Relaxed crystal structures

InTi4N3 (P63/mmc), relaxed in PBEsol:
{"group": "P6_3/mmc", "cell": {"a": 3.001, "c": 23.729}, "sites": [["In", "2c", "1/3", "2/3", 0.25], ["Ti", "4e", 0, 0, 0.1491], ["Ti", "4f", "1/3", "2/3", 0.0522], ["N", "2a", 0, 0, 0], ["N", "4f", "1/3", "2/3", 0.6028]]}

InTi4N3 (P-6m2), relaxed in r2SCAN:
{"group": "P-6m2", "cell": {"a": 3.009, "c": 12.104}, "sites": [["N", "1a", 0, 0, 0], ["Ti", "2h", "1/3", "2/3", 0.1092], ["N", "2i", "2/3", "1/3", 0.2079], ["Ti", "2g", 0, 0, 0.3004], ["In", "1d", "1/3", "2/3", 0.5]]}

InTi4N3 (P-6m2), relaxed in r2SCAN:
{"group": "P-6m2", "cell": {"a": 3.016, "c": 23.989}, "sites": [["In", "1c", "1/3", "2/3", 0], ["In", "1d", "1/3", "2/3", 0.5], ["Ti", "2g", 0, 0, 0.1005], ["N", "2i", "2/3", "1/3", 0.1471], ["Ti", "2h", "1/3", "2/3", 0.1972], ["N", "2g", 0, 0, 0.2494], ["Ti", "2i", "2/3", "1/3", 0.3016], ["N", "2h", "1/3", "2/3", 0.3514], ["Ti", "2g", 0, 0, 0.3987]]}

InTi4N3 (R-3m), relaxed in r2SCAN:
{"group": "R-3m", "cell": {"a": 3.031, "c": 71.437}, "sites": [["Ti", "3a", 0, 0, 0], ["Ti", "3b", 0, 0, 0.5], ["Ti", "6c", 0, 0, 0.6992], ["Ti", "6c", 0, 0, 0.7667], ["Ti", "6c", 0, 0, 0.1324], ["In", "6c", 0, 0, 0.0662], ["N", "6c", 0, 0, 0.3508], ["N", "6c", 0, 0, 0.4486], ["N", "6c", 0, 0, 0.8164]]}

CuTi4N3 (P63/mmc), relaxed in r2SCAN:
{"group": "P6_3/mmc", "cell": {"a": 2.974, "c": 22.869}, "sites": [["Cu", "2c", "1/3", "2/3", 0.25], ["Ti", "4e", 0, 0, 0.158], ["Ti", "4f", "1/3", "2/3", 0.0548], ["N", "2a", 0, 0, 0], ["N", "4f", "1/3", "2/3", 0.6079]]}
